Relaxed point defects in Ga7AlSb8 (F-43m)

Each is one defect in a periodic cell, named by the atoms that it adds and removes. Nearby atoms may have rearranged, and its site needn't be the most stable one. Unless it was free, the lattice is the bulk crystal's, which may come from another functional.

Nb in place of one Ga atom (Al4Ga27NbSb32, charge -2, atomic moments summing to 1.6 μB), loosely relaxed in r2SCAN+rVV10:
64
Lattice="0 12.2223 0 -12.2223 0 0 0 0 12.2223" pbc="T T T"
Ga -3.047 3.03 0.039
Ga -9.108 3.115 0.017
Ga -6.085 6.138 0.001
Al -0.007 6.107 0.02
Ga -3.082 9.141 0.008
Ga -9.193 9.177 0.038
Al -6.115 12.216 0.02
Sb -1.532 1.468 1.549
Sb -4.58 4.597 1.53
Sb -7.627 7.643 1.529
Sb -10.754 10.691 1.549
Sb -7.654 1.529 1.552
Sb -10.694 4.568 1.551
Sb -1.538 7.648 1.551
Sb -4.576 10.684 1.552
Ga -3.082 0.012 3.091
Ga -0.026 3.03 3.068
Ga -6.12 3.06 3.061
Ga -9.163 6.102 3.061
Ga -3.058 6.106 3.077
Ga -12.21 9.14 3.09
Ga -6.118 9.163 3.078
Ga -9.193 12.197 3.069
Sb -10.692 1.532 4.598
Sb -4.584 1.564 4.596
Sb -7.644 4.578 4.588
Sb -1.514 4.598 4.6
Sb -10.659 7.639 4.596
Sb -4.576 7.646 4.6
Sb -7.626 10.708 4.6
Sb -1.538 10.684 4.58
Ga -6.087 0.022 6.101
Ga -9.171 3.052 6.128
Ga -3.05 3.059 6.133
Ga -12.201 6.136 6.102
Al -6.114 6.108 6.127
Ga -9.164 9.172 6.133
Ga -3.055 9.17 6.136
Al -0.009 12.213 6.124
Sb -7.593 1.544 7.615
Sb -10.678 4.63 7.615
Sb -1.513 7.639 7.641
Sb -4.585 10.711 7.642
Sb -1.537 1.527 7.662
Sb -4.575 4.58 7.657
Sb -7.643 7.648 7.657
Sb -10.695 10.685 7.663
Ga -0.009 3.118 9.114
Ga -9.105 12.213 9.114
Ga -6.105 3.053 9.191
Ga -9.17 6.118 9.191
Ga -3.049 6.103 9.178
Ga -6.119 9.173 9.178
Ga -0.026 9.174 9.207
Ga -3.048 12.197 9.207
Sb -10.486 1.736 10.491
Sb -4.577 1.529 10.709
Sb -7.594 4.628 10.7
Sb -1.536 4.571 10.705
Sb -10.694 7.645 10.709
Sb -4.583 7.639 10.675
Sb -7.651 10.686 10.705
Sb -1.537 10.686 10.77
Nb -12.069 0.154 12.079

Nb in place of one Ga atom (Al4Ga27NbSb32, charge -4), loosely relaxed in r2SCAN+rVV10:
64
Lattice="0 12.2223 0 -12.2223 0 0 0 0 12.2223" pbc="T T T"
Al -0.017 6.092 0.03
Al -6.13 12.205 0.03
Ga -3.059 2.969 0.102
Ga -9.114 3.108 0.075
Ga -9.255 9.167 0.101
Sb -1.423 1.384 1.449
Sb -10.839 10.802 1.45
Sb -4.582 4.617 1.517
Sb -7.609 7.641 1.515
Sb -7.663 1.499 1.588
Sb -10.723 4.558 1.588
Sb -1.535 7.66 1.553
Sb -4.564 10.686 1.553
Ga -3.027 0.039 3.042
Ga -12.182 9.196 3.043
Ga -0.088 2.978 3.078
Ga -6.129 3.074 3.05
Ga -9.149 6.093 3.05
Ga -3.061 6.114 3.077
Ga -6.109 9.158 3.077
Ga -9.243 12.136 3.079
Sb -10.706 1.517 4.609
Sb -4.548 1.591 4.558
Sb -7.663 4.56 4.609
Sb -1.498 4.626 4.602
Sb -4.59 7.631 4.608
Sb -10.63 7.675 4.559
Sb -7.597 10.724 4.601
Sb -1.542 10.681 4.578
Ga -6.045 0.031 6.072
Ga -3.038 3.077 6.134
Al -6.128 6.094 6.144
Ga -12.192 6.179 6.073
Ga -9.144 9.185 6.134
Ga -3.065 9.158 6.132
Al -0.018 12.204 6.14
Ga -9.198 3.025 6.151
Sb -7.595 1.503 7.606
Sb -10.72 4.629 7.606
Sb -1.503 7.643 7.628
Sb -4.58 10.721 7.628
Sb -1.576 1.503 7.67
Sb -4.591 4.56 7.677
Sb -7.662 7.631 7.677
Sb -10.719 10.645 7.67
Ga -0.071 3.11 9.125
Ga -9.113 12.152 9.126
Ga -6.138 3.026 9.206
Ga -9.197 6.085 9.207
Ga -3.038 6.096 9.167
Ga -6.126 9.184 9.167
Ga -0.082 9.17 9.261
Ga -3.052 12.142 9.26
Sb -10.403 1.82 10.409
Sb -4.544 7.678 10.648
Sb -4.597 1.518 10.716
Sb -7.592 4.63 10.729
Sb -1.578 4.556 10.74
Sb -10.704 7.626 10.717
Sb -7.666 10.644 10.739
Sb -1.425 10.798 10.851
Nb -11.968 0.256 11.979
Ga -6.055 6.17 12.206
Ga -3.025 9.198 12.197

Nb in place of one Ga atom (Al4Ga27NbSb32, charge -1, atomic moments summing to 2.2 μB), loosely relaxed in r2SCAN+rVV10:
64
Lattice="0 12.2223 0 -12.2223 0 0 0 0 12.2223" pbc="T T T"
Ga -3.069 3.049 0.012
Al -0.012 6.102 0.008
Ga -9.175 9.154 0.013
Al -6.12 12.21 0.008
Sb -7.654 1.529 1.537
Sb -10.693 4.568 1.537
Sb -4.591 4.597 1.525
Sb -7.626 7.631 1.525
Sb -1.535 7.656 1.531
Sb -4.565 10.688 1.531
Sb -1.572 1.519 1.567
Sb -10.704 10.651 1.568
Ga -3.053 6.12 3.049
Ga -6.103 9.17 3.049
Ga -3.092 0.015 3.089
Ga -0.017 3.047 3.065
Ga -6.115 3.055 3.05
Ga -9.168 6.106 3.05
Ga -12.207 9.13 3.089
Ga -9.175 12.206 3.065
Sb -10.699 1.524 4.585
Sb -4.611 1.54 4.607
Sb -7.647 4.575 4.571
Sb -1.529 4.595 4.588
Sb -10.683 7.611 4.607
Sb -4.583 7.641 4.58
Sb -7.628 10.694 4.588
Sb -1.534 10.688 4.563
Ga -6.118 0.007 6.114
Ga -9.171 3.052 6.102
Ga -3.058 3.056 6.111
Ga -12.215 6.103 6.114
Al -6.116 6.106 6.11
Ga -9.167 9.164 6.111
Ga -3.053 9.171 6.1
Al -0.012 12.211 6.117
Sb -7.625 1.539 7.621
Sb -1.543 1.53 7.649
Sb -10.683 4.598 7.621
Sb -4.578 4.576 7.643
Sb -7.646 7.644 7.642
Sb -1.53 7.63 7.623
Sb -10.693 10.679 7.648
Sb -4.593 10.694 7.624
Ga -0.002 3.093 9.126
Ga -9.129 12.22 9.125
Ga -6.107 3.051 9.167
Ga -9.172 6.116 9.167
Ga -3.058 6.107 9.163
Ga -6.116 9.164 9.163
Ga -0.017 9.152 9.169
Ga -3.07 12.206 9.17
Sb -10.577 1.644 10.571
Sb -4.589 1.524 10.696
Sb -7.624 4.599 10.678
Sb -1.543 4.57 10.689
Sb -10.699 7.634 10.696
Sb -4.61 7.613 10.68
Sb -7.652 10.679 10.689
Sb -1.57 10.652 10.698
Nb -12.165 0.058 12.161
Ga -9.129 3.093 12.216
Ga -6.118 6.104 12.211
Ga -3.09 9.132 12.203

Nb in place of one Ga atom (Al4Ga27NbSb32, charge +1, atomic moments summing to 0.9 μB), loosely relaxed in r2SCAN+rVV10:
64
Lattice="0 12.2223 0 -12.2223 0 0 0 0 12.2223" pbc="T T T"
Al -0.003 6.106 0
Sb -1.596 1.459 1.423
Sb -7.619 1.543 1.509
Sb -4.587 4.593 1.515
Sb -7.64 7.639 1.5
Sb -1.521 7.658 1.522
Sb -10.678 10.68 1.525
Sb -4.595 10.661 1.505
Sb -10.687 4.528 1.58
Ga -6.102 3.061 3.044
Ga -3.09 6.161 3.02
Ga -6.11 9.144 3.034
Ga -9.091 12.18 3.006
Ga -3.1 12.188 3.035
Nb -0.083 2.967 3.135
Ga -9.148 6.138 3.058
Ga -12.22 9.171 3.053
Sb -10.538 1.502 4.605
Sb -4.578 1.539 4.569
Sb -7.619 4.597 4.563
Sb -1.588 4.682 4.643
Sb -10.682 7.658 4.58
Sb -4.581 7.665 4.585
Sb -7.595 10.686 4.577
Sb -1.524 10.708 4.552
Al -12.214 0.006 6.101
Ga -6.082 0.008 6.101
Ga -3.098 3.075 6.138
Al -6.105 6.13 6.113
Ga -12.172 6.154 6.149
Ga -9.145 9.186 6.096
Ga -3.039 9.193 6.091
Ga -9.094 3.104 6.15
Sb -7.598 1.531 7.642
Sb -1.527 1.554 7.62
Sb -7.636 7.666 7.635
Sb -1.523 7.666 7.632
Sb -10.668 10.698 7.633
Sb -4.564 10.702 7.629
Sb -10.679 4.586 7.652
Sb -4.594 4.603 7.667
Ga -9.145 0.011 9.145
Ga -3.038 0.018 9.139
Ga -6.112 3.074 9.182
Ga 0.001 3.052 9.155
Ga -9.15 6.136 9.155
Ga -3.037 6.132 9.157
Ga -12.197 9.173 9.158
Ga -6.093 9.178 9.151
Sb -10.684 1.528 10.67
Sb -4.583 1.525 10.664
Sb -7.639 4.608 10.692
Sb -1.521 4.585 10.669
Sb -10.681 7.632 10.697
Sb -4.572 7.65 10.681
Sb -7.636 10.692 10.665
Sb -1.523 10.697 10.665
Ga -9.148 3.049 12.19
Ga -3.091 3.089 12.168
Ga -6.099 6.129 12.203
Ga -9.153 9.176 12.196
Ga -3.037 9.172 12.199
Ga -12.172 12.182 12.177
Al -6.105 12.216 12.199

Nb in place of one Ga atom (Al4Ga27NbSb32, charge +2), relaxed in HSE06:
64
Lattice="0 12.2223 0 -12.2223 0 0 0 0 12.2223" pbc="T T T"
Ga -9.145 3.077 0.036
Al -0.012 6.105 0.007
Ga -3.085 9.137 0.011
Al -6.117 12.211 0.007
Nb -0.102 12.12 0.094
Sb -7.626 1.535 1.529
Sb -10.687 4.596 1.529
Sb -4.588 4.6 1.534
Sb -7.623 7.635 1.533
Sb -1.529 7.644 1.525
Sb -4.579 10.694 1.525
Sb -1.558 1.63 1.556
Sb -10.593 10.664 1.556
Ga -9.118 0.058 3.107
Ga -12.164 3.105 3.106
Ga -6.108 3.073 3.054
Ga -9.15 6.114 3.054
Ga -3.059 6.13 3.054
Ga -0.014 9.138 3.08
Ga -6.093 9.164 3.054
Ga -3.085 12.208 3.08
Sb -10.697 1.525 4.607
Sb -4.592 1.542 4.588
Sb -7.638 4.584 4.577
Sb -1.538 4.6 4.583
Sb -10.68 7.63 4.589
Sb -4.587 7.635 4.583
Sb -7.622 10.684 4.583
Sb -1.528 10.694 4.573
Ga -6.12 0.007 6.115
Ga -9.158 3.065 6.102
Ga -3.058 3.073 6.104
Ga -12.216 6.103 6.116
Al -6.114 6.108 6.11
Ga -9.149 9.164 6.104
Ga -3.058 9.165 6.088
Al -0.012 12.211 6.113
Sb -7.651 1.543 7.646
Sb -1.533 1.535 7.622
Sb -10.68 4.572 7.646
Sb -4.581 4.584 7.635
Sb -7.639 7.641 7.635
Sb -1.538 7.636 7.618
Sb -10.687 10.69 7.622
Sb -4.587 10.685 7.618
Ga -3.11 0.058 9.114
Ga -0.039 3.077 9.141
Ga -3.058 6.115 9.145
Ga -12.164 9.113 9.114
Ga -6.108 9.164 9.145
Ga -9.145 12.183 9.141
Ga -6.107 3.063 9.154
Ga -9.159 6.116 9.155
Sb -1.563 10.66 10.586
Sb -4.61 1.525 10.694
Sb -7.651 4.572 10.675
Sb -1.533 4.596 10.683
Sb -10.697 7.612 10.694
Sb -4.594 7.629 10.676
Sb -7.625 10.69 10.682
Sb -10.787 1.435 10.783
Ga -3.109 3.105 12.161
Ga -6.121 6.102 12.211
Ga -9.118 9.114 12.16

Nb in place of one Ga atom (Al4Ga27NbSb32, charge +1, atomic moments summing to 0.8 μB), relaxed in HSE06:
64
Lattice="0 12.2223 0 -12.2223 0 0 0 0 12.2223" pbc="T T T"
Ga -9.154 3.068 0.001
Al -6.119 12.213 0.001
Nb -0.07 12.15 0.054
Sb -7.629 1.544 1.52
Sb -1.555 1.639 1.545
Sb -10.676 4.596 1.522
Sb -4.589 4.605 1.524
Sb -7.621 7.634 1.523
Sb -1.53 7.642 1.518
Sb -4.576 10.689 1.514
Sb -10.613 10.645 1.562
Ga -6.103 3.066 3.047
Ga -3.057 6.13 3.049
Ga -6.095 9.167 3.047
Ga -9.129 0.049 3.083
Ga -12.176 3.105 3.087
Ga -9.153 6.118 3.051
Ga -0.001 9.134 3.07
Ga -3.069 12.215 3.056
Sb -10.7 1.527 4.593
Sb -4.584 1.535 4.578
Sb -7.637 4.582 4.57
Sb -1.532 4.603 4.58
Sb -10.686 7.626 4.589
Sb -4.586 7.639 4.581
Sb -7.627 10.689 4.576
Sb -1.523 10.692 4.562
Ga -6.114 0.005 6.108
Ga -9.162 3.061 6.097
Ga -3.05 3.063 6.098
Ga -12.214 6.103 6.113
Al -6.115 6.108 6.107
Ga -9.161 9.171 6.1
Ga -3.053 9.169 6.087
Al -0.011 12.212 6.109
Sb -7.644 1.539 7.635
Sb -1.526 1.539 7.626
Sb -10.685 4.58 7.633
Sb -4.578 4.58 7.627
Sb -7.64 7.647 7.629
Sb -1.532 7.635 7.615
Sb -10.688 10.694 7.628
Sb -4.582 10.689 7.62
Ga -3.09 0.045 9.129
Ga -0.01 3.069 9.145
Ga -3.06 6.116 9.144
Ga -12.186 9.13 9.128
Ga -6.109 9.167 9.149
Ga -9.157 12.209 9.147
Ga -6.106 3.062 9.153
Ga -9.159 6.114 9.151
Sb -1.588 10.629 10.62
Sb -10.729 1.521 10.731
Sb -4.602 1.529 10.693
Sb -7.644 4.578 10.675
Sb -1.531 4.595 10.668
Sb -10.694 7.62 10.688
Sb -4.607 7.616 10.677
Sb -7.633 10.693 10.675
Ga -3.094 3.104 12.173
Ga -6.127 6.097 12.204
Al -0.008 6.102 12.221
Ga -9.129 9.13 12.179
Ga -3.094 9.123 12.212

Nb in place of one Ga atom (Al4Ga27NbSb32, atomic moments summing to 1.6 μB), loosely relaxed in HSE06:
64
Lattice="0 12.2223 0 -12.2223 0 0 0 0 12.2223" pbc="T T T"
Al -0.01 6.1 0.005
Al -6.122 12.212 0.005
Nb -0.045 12.177 0.038
Sb -7.64 1.537 1.524
Sb -10.685 4.581 1.523
Sb -4.588 4.595 1.522
Sb -7.627 7.634 1.522
Sb -1.528 7.648 1.524
Sb -4.575 10.695 1.525
Sb -1.577 1.589 1.572
Sb -10.633 10.646 1.573
Ga -6.108 3.056 3.048
Ga -9.167 6.114 3.048
Ga -3.053 6.123 3.048
Ga -6.1 9.169 3.048
Ga -9.147 0.016 3.072
Ga -3.077 0.01 3.074
Ga -12.207 3.075 3.071
Ga -12.212 9.145 3.073
Sb -10.701 1.521 4.588
Sb -4.599 1.527 4.595
Sb -7.643 4.58 4.573
Sb -1.526 4.595 4.584
Sb -10.695 7.624 4.595
Sb -4.585 7.637 4.582
Sb -7.627 10.696 4.584
Sb -1.528 10.693 4.571
Ga -6.12 0.003 6.116
Ga -9.169 3.053 6.103
Ga -3.052 3.056 6.104
Ga -12.219 6.102 6.115
Al -6.117 6.105 6.113
Ga -9.166 9.17 6.104
Ga -3.053 9.17 6.096
Al -0.01 12.213 6.117
Sb -7.638 1.53 7.633
Sb -1.527 1.538 7.638
Sb -10.692 4.585 7.633
Sb -4.577 4.579 7.639
Sb -7.643 7.645 7.64
Sb -1.527 7.634 7.623
Sb -10.685 10.695 7.637
Sb -4.588 10.697 7.624
Ga -3.076 0.016 9.143
Ga -12.208 9.146 9.143
Ga -9.162 0.012 9.158
Ga -12.209 3.061 9.158
Ga -6.109 3.054 9.164
Ga -9.169 6.114 9.165
Ga -3.052 6.115 9.163
Ga -6.108 9.17 9.163
Sb -1.58 10.644 10.628
Sb -10.689 1.533 10.687
Sb -4.594 1.521 10.697
Sb -7.637 4.585 10.689
Sb -1.528 4.58 10.68
Sb -10.702 7.629 10.697
Sb -4.598 7.624 10.692
Sb -7.643 10.693 10.68
Ga -9.161 3.06 12.207
Ga -3.077 3.075 12.203
Ga -6.12 6.103 12.215
Ga -9.148 9.146 12.203
Ga -3.078 9.145 12.21

Nb in place of one Ga atom (Al4Ga27NbSb32, charge -1, atomic moments summing to 2.1 μB), loosely relaxed in HSE06:
64
Lattice="0 12.2223 0 -12.2223 0 0 0 0 12.2223" pbc="T T T"
Ga -3.059 3.041 0.019
Al -0.012 6.101 0.006
Ga -9.182 9.163 0.019
Al -6.121 12.211 0.006
Sb -7.653 1.524 1.532
Sb -10.698 4.57 1.532
Sb -4.592 4.59 1.522
Sb -7.633 7.631 1.522
Sb -1.531 7.651 1.527
Sb -4.571 10.691 1.527
Sb -1.556 1.503 1.552
Sb -10.719 10.667 1.553
Ga -3.052 6.116 3.048
Ga -6.107 9.17 3.048
Ga -3.078 0.015 3.075
Ga -6.116 3.049 3.052
Ga -0.022 3.04 3.055
Ga -9.173 6.106 3.052
Ga -12.208 9.144 3.075
Ga -9.182 12.201 3.055
Sb -10.703 1.52 4.584
Sb -4.603 1.53 4.599
Sb -7.646 4.576 4.576
Sb -1.526 4.589 4.586
Sb -10.693 7.619 4.599
Sb -4.585 7.637 4.581
Sb -7.633 10.697 4.586
Sb -1.532 10.691 4.568
Ga -6.114 0.004 6.109
Ga -9.174 3.048 6.106
Ga -3.057 3.05 6.111
Ga -12.218 6.108 6.109
Al -6.117 6.105 6.112
Ga -9.173 9.166 6.11
Ga -3.052 9.17 6.103
Al -0.011 12.211 6.117
Sb -7.624 1.529 7.621
Sb -1.538 1.524 7.648
Sb -10.694 4.598 7.621
Sb -4.581 4.576 7.642
Sb -7.646 7.642 7.642
Sb -1.525 7.631 7.628
Sb -10.698 10.684 7.649
Sb -4.591 10.697 7.628
Ga -9.137 0 9.132
Ga 0 3.085 9.132
Ga -6.109 3.048 9.171
Ga -9.174 6.113 9.171
Ga -3.057 6.107 9.168
Ga -6.115 9.166 9.168
Ga -0.023 9.163 9.178
Ga -3.06 12.2 9.178
Sb -10.578 1.644 10.571
Sb -4.587 1.52 10.7
Sb -7.625 4.597 10.69
Sb -1.538 4.57 10.693
Sb -10.703 7.635 10.7
Sb -4.602 7.62 10.689
Sb -7.653 10.684 10.694
Sb -1.555 10.668 10.715
Nb -12.15 0.072 12.148
Ga -9.138 3.084 12.215
Ga -6.114 6.109 12.214
Ga -3.077 9.145 12.204

Nb in place of one Ga atom (Al4Ga27NbSb32, charge -2, atomic moments summing to 1.6 μB), loosely relaxed in HSE06:
64
Lattice="0 12.2223 0 -12.2223 0 0 0 0 12.2223" pbc="T T T"
Ga -3.048 3.031 0.042
Ga -9.107 3.115 0.018
Ga -6.089 6.135 0.002
Al -0.007 6.107 0.02
Ga -3.075 9.148 0.006
Ga -9.192 9.176 0.042
Al -6.116 12.216 0.019
Sb -7.649 1.527 1.547
Sb -10.695 4.573 1.547
Sb -4.582 4.596 1.533
Sb -7.628 7.641 1.533
Sb -1.534 7.646 1.547
Sb -4.578 10.689 1.547
Sb -1.533 1.473 1.551
Sb -10.749 10.69 1.551
Ga -3.076 0.009 3.087
Ga -0.025 3.03 3.067
Ga -6.118 3.056 3.064
Ga -9.167 6.105 3.064
Ga -3.057 6.107 3.074
Ga -12.213 9.147 3.086
Ga -6.116 9.165 3.075
Ga -9.193 12.198 3.068
Sb -10.695 1.529 4.601
Sb -4.582 1.554 4.596
Sb -7.639 4.584 4.589
Sb -1.517 4.595 4.6
Sb -10.669 7.64 4.596
Sb -4.58 7.642 4.6
Sb -7.628 10.705 4.599
Sb -1.535 10.688 4.588
Ga -6.09 0.018 6.104
Ga -9.169 3.053 6.124
Ga -3.053 3.056 6.132
Ga -12.205 6.133 6.104
Al -6.114 6.109 6.127
Ga -9.167 9.169 6.132
Ga -3.056 9.168 6.135
Al -0.008 12.214 6.127
Sb -7.595 1.544 7.614
Sb -10.678 4.628 7.614
Sb -1.515 7.638 7.643
Sb -4.585 10.708 7.643
Sb -1.534 1.526 7.66
Sb -4.578 4.583 7.653
Sb -7.64 7.645 7.653
Sb -10.696 10.688 7.661
Ga -0.007 3.118 9.116
Ga -9.105 12.215 9.116
Ga -6.105 3.053 9.19
Ga -9.169 6.117 9.19
Ga -3.053 6.105 9.179
Ga -6.118 9.169 9.179
Ga -0.026 9.173 9.208
Ga -3.05 12.197 9.208
Sb -10.482 1.74 10.49
Sb -4.581 1.528 10.712
Sb -7.596 4.627 10.699
Sb -1.534 4.576 10.707
Sb -10.695 7.642 10.712
Sb -4.582 7.64 10.683
Sb -7.647 10.688 10.707
Sb -1.536 10.687 10.764
Nb -12.064 0.159 12.076

Nb in place of one Ga atom (Al4Ga27NbSb32, charge -4), loosely relaxed in HSE06:
64
Lattice="0 12.2223 0 -12.2223 0 0 0 0 12.2223" pbc="T T T"
Al -0.013 6.091 0.025
Al -6.132 12.21 0.026
Ga -3.051 2.975 0.098
Ga -9.122 3.101 0.062
Ga -9.248 9.173 0.098
Sb -1.427 1.381 1.444
Sb -10.841 10.797 1.444
Sb -4.581 4.613 1.518
Sb -7.61 7.642 1.518
Sb -1.526 7.656 1.538
Sb -4.565 10.696 1.538
Sb -7.658 1.508 1.577
Sb -10.715 4.565 1.577
Ga -3.026 0.036 3.04
Ga -12.186 9.197 3.039
Ga -0.081 2.981 3.061
Ga -6.122 3.067 3.056
Ga -9.156 6.1 3.056
Ga -3.055 6.116 3.071
Ga -6.107 9.168 3.07
Ga -9.241 12.143 3.062
Sb -10.707 1.516 4.6
Sb -4.55 1.578 4.566
Sb -7.659 4.563 4.604
Sb -1.499 4.616 4.597
Sb -4.591 7.632 4.606
Sb -10.645 7.672 4.566
Sb -7.607 10.724 4.597
Sb -1.53 10.693 4.585
Ga -6.063 0.032 6.081
Ga -9.199 3.024 6.142
Ga -3.042 3.07 6.135
Al -6.128 6.094 6.139
Ga -12.19 6.16 6.081
Ga -9.153 9.18 6.135
Ga -3.059 9.164 6.128
Al -0.011 12.211 6.142
Sb -7.601 1.517 7.617
Sb -10.706 4.623 7.618
Sb -1.5 7.64 7.628
Sb -4.583 10.722 7.628
Sb -1.566 1.505 7.67
Sb -4.591 4.567 7.671
Sb -7.655 7.631 7.671
Sb -10.718 10.656 7.67
Ga -0.054 3.103 9.131
Ga -9.119 12.168 9.131
Ga -6.126 3.025 9.212
Ga -9.197 6.097 9.212
Ga -3.044 6.099 9.173
Ga -6.123 9.179 9.173
Ga -0.082 9.178 9.261
Ga -3.045 12.141 9.26
Sb -10.439 1.783 10.447
Sb -4.59 1.512 10.723
Sb -7.602 4.62 10.72
Sb -1.567 4.561 10.733
Sb -10.711 7.634 10.722
Sb -4.556 7.667 10.663
Sb -7.661 10.656 10.733
Sb -1.421 10.803 10.861
Nb -11.98 0.242 12.01
Ga -6.069 6.154 12.21
Ga -3.023 9.199 12.194

Ru in place of one Al atom (Al3Ga28RuSb32, charge -1), relaxed in r2SCAN+rVV10:
64
Lattice="0 12.2223 0 -12.2223 0 0 0 0 12.2223" pbc="T T T"
Ga -9.164 3.05 0.016
Ga -3.057 3.061 0
Ga -9.158 9.162 -0.001
Sb -1.522 1.536 1.523
Sb -4.584 4.585 1.541
Sb -7.634 7.634 1.541
Sb -1.508 7.659 1.51
Sb -10.684 10.697 1.522
Sb -4.558 10.709 1.511
Sb -7.632 1.543 1.556
Sb -10.673 4.584 1.554
Ga -3.044 0.006 3.047
Ga -3.029 6.137 3.027
Ga -12.211 9.172 3.046
Ga -6.081 9.189 3.027
Ga -6.119 3.103 3.119
Ga -0.004 3.062 3.063
Ga -9.115 6.099 3.119
Ga -9.156 12.212 3.063
Sb -4.545 7.673 4.532
Sb -10.69 1.527 4.565
Sb -4.586 1.516 4.585
Sb -1.55 4.585 4.59
Sb -10.702 7.631 4.584
Sb -7.633 10.669 4.59
Sb -1.512 10.705 4.56
Sb -7.557 4.661 4.771
Ru -6.016 6.204 6.026
Al -12.214 0.004 6.095
Ga -9.163 3.056 6.092
Ga -3.13 3.102 6.125
Ga 0 6.095 6.122
Ga -9.115 9.089 6.123
Ga -3.036 9.183 6.077
Ga -6.124 12.221 6.122
Sb -1.556 1.543 7.63
Sb -10.688 4.569 7.649
Sb -4.783 4.651 7.573
Sb -7.569 7.437 7.573
Sb -1.548 7.631 7.631
Sb -10.672 10.665 7.629
Sb -4.59 10.671 7.63
Sb -7.649 1.533 7.65
Ga -3.124 6.098 9.117
Ga -6.12 9.093 9.117
Ga -6.096 3.044 9.179
Ga -0.014 3.053 9.159
Ga -9.178 6.124 9.178
Ga -0.007 9.161 9.153
Ga -9.163 12.205 9.16
Ga -3.061 12.21 9.154
Sb -10.691 1.527 10.689
Sb -4.561 1.519 10.695
Sb -7.654 4.567 10.691
Sb -1.552 4.587 10.669
Sb -4.584 7.633 10.704
Sb -10.7 7.659 10.694
Sb -7.63 10.666 10.669
Sb -1.524 10.695 10.685
Ga -12.215 0.004 12.214
Al -6.096 0.003 12.215
Al -12.214 6.121 12.215
Ga -6.124 6.095 12.22
Ga -3.045 9.172 12.214

Ru in place of one Al atom (Al3Ga28RuSb32, charge +1), relaxed in r2SCAN+rVV10:
64
Lattice="0 12.2223 0 -12.2223 0 0 0 0 12.2223" pbc="T T T"
Al -0.007 6.134 0.007
Ga -3.047 9.17 0.013
Al -6.085 12.209 0.007
Sb -7.648 1.538 1.521
Sb -1.527 1.523 1.526
Sb -10.676 4.574 1.523
Sb -4.575 4.579 1.51
Sb -7.639 7.648 1.508
Sb -10.699 10.693 1.527
Sb -1.561 7.635 1.56
Sb -4.58 10.659 1.561
Ga -9.167 0.01 3.04
Ga -6.073 3.048 3.038
Ga -12.206 3.052 3.039
Ga -9.16 6.145 3.04
Ga -0.01 9.167 3.046
Ga -3.044 12.206 3.048
Ga -3.086 6.084 3.087
Ga -6.133 9.135 3.085
Sb -10.68 1.539 4.577
Sb -4.579 1.512 4.58
Sb -7.59 4.623 4.587
Sb -1.51 4.579 4.575
Sb -10.704 7.635 4.579
Sb -7.639 10.708 4.576
Sb -1.558 10.656 4.582
Sb -4.689 7.531 4.692
Ga -6.114 0.003 6.114
Ga -9.15 3.071 6.109
Ga -3.046 3.057 6.074
Ga -12.218 6.106 6.113
Ga -3.085 9.136 6.136
Ga -9.159 9.168 6.072
Al -0.009 12.208 6.087
Ru -6.163 6.054 6.153
Sb -7.633 1.536 7.631
Sb -1.526 1.543 7.643
Sb -10.684 4.588 7.631
Sb -4.597 4.635 7.586
Sb -7.582 7.619 7.585
Sb -1.509 7.647 7.64
Sb -10.672 10.692 7.642
Sb -4.574 10.711 7.64
Ga -6.114 3.075 9.148
Ga -9.147 6.108 9.147
Ga -9.16 0.016 9.159
Ga -3.038 0.015 9.17
Ga -12.202 3.058 9.159
Ga -3.042 6.147 9.162
Ga -12.205 9.184 9.167
Ga -6.071 9.174 9.16
Sb -10.698 1.521 10.695
Sb -4.579 1.544 10.676
Sb -7.634 4.588 10.688
Sb -1.524 4.575 10.674
Sb -10.676 7.643 10.676
Sb -4.58 7.638 10.703
Sb -7.643 10.693 10.672
Sb -1.527 10.692 10.699
Ga -12.221 -0.001 12.221
Ga -9.163 3.055 12.201
Ga -3.039 3.053 12.206
Ga -6.113 6.108 12.218
Ga -9.168 9.183 12.205

Ru in place of one Al atom (Al3Ga28RuSb32, atomic moments summing to 0.7 μB), relaxed in r2SCAN+rVV10:
64
Lattice="0 12.2223 0 -12.2223 0 0 0 0 12.2223" pbc="T T T"
Sb -7.635 1.541 1.534
Sb -1.525 1.53 1.516
Sb -10.672 4.576 1.529
Sb -4.574 4.585 1.523
Sb -7.634 7.641 1.525
Sb -1.533 7.644 1.525
Sb -10.688 10.689 1.515
Sb -4.566 10.68 1.523
Ga -12.214 3.056 3.043
Ga -12.217 9.165 3.036
Ga -9.159 12.219 3.041
Ga -3.041 12.213 3.036
Ga -6.089 3.077 3.076
Ga -9.139 6.119 3.076
Ga -3.061 6.127 3.055
Ga -6.088 9.155 3.052
Sb -10.691 1.521 4.561
Sb -4.581 1.506 4.576
Sb -1.529 4.585 4.569
Sb -10.704 7.63 4.578
Sb -4.622 7.596 4.618
Sb -7.629 10.685 4.568
Sb -1.531 10.677 4.56
Sb -7.598 4.616 4.675
Ga -9.173 3.044 6.1
Ga -3.085 3.081 6.082
Ru -6.103 6.111 6.092
Ga 0 6.097 6.112
Ga -9.135 9.133 6.083
Ga -3.059 9.156 6.085
Ga -6.119 12.216 6.111
Al -0.004 12.212 6.084
Sb -7.642 1.528 7.635
Sb -1.544 1.543 7.626
Sb -10.691 4.574 7.636
Sb -4.683 4.624 7.587
Sb -7.591 7.532 7.586
Sb -1.529 7.639 7.625
Sb -10.674 10.673 7.626
Sb -4.576 10.687 7.624
Ga -3.083 6.126 9.132
Ga -6.089 9.134 9.131
Ga -3.05 0 9.153
Ga -0.001 3.049 9.153
Ga -6.108 3.051 9.162
Ga -9.165 6.108 9.16
Ga -12.216 9.167 9.153
Ga -9.163 12.212 9.152
Sb -10.696 1.517 10.683
Sb -4.572 1.526 10.681
Sb -7.642 4.575 10.686
Sb -1.54 4.581 10.662
Sb -10.69 7.644 10.679
Sb -4.585 7.631 10.699
Sb -7.635 10.675 10.664
Sb -1.523 10.693 10.682
Ga -9.164 3.046 12.211
Ga -3.05 3.057 12.205
Ga -6.119 6.099 12.219
Al 0 6.124 12.215
Ga -9.159 9.164 12.205
Ga -3.042 9.168 12.212
Ga -12.219 12.22 12.214
Al -6.09 12.213 12.216
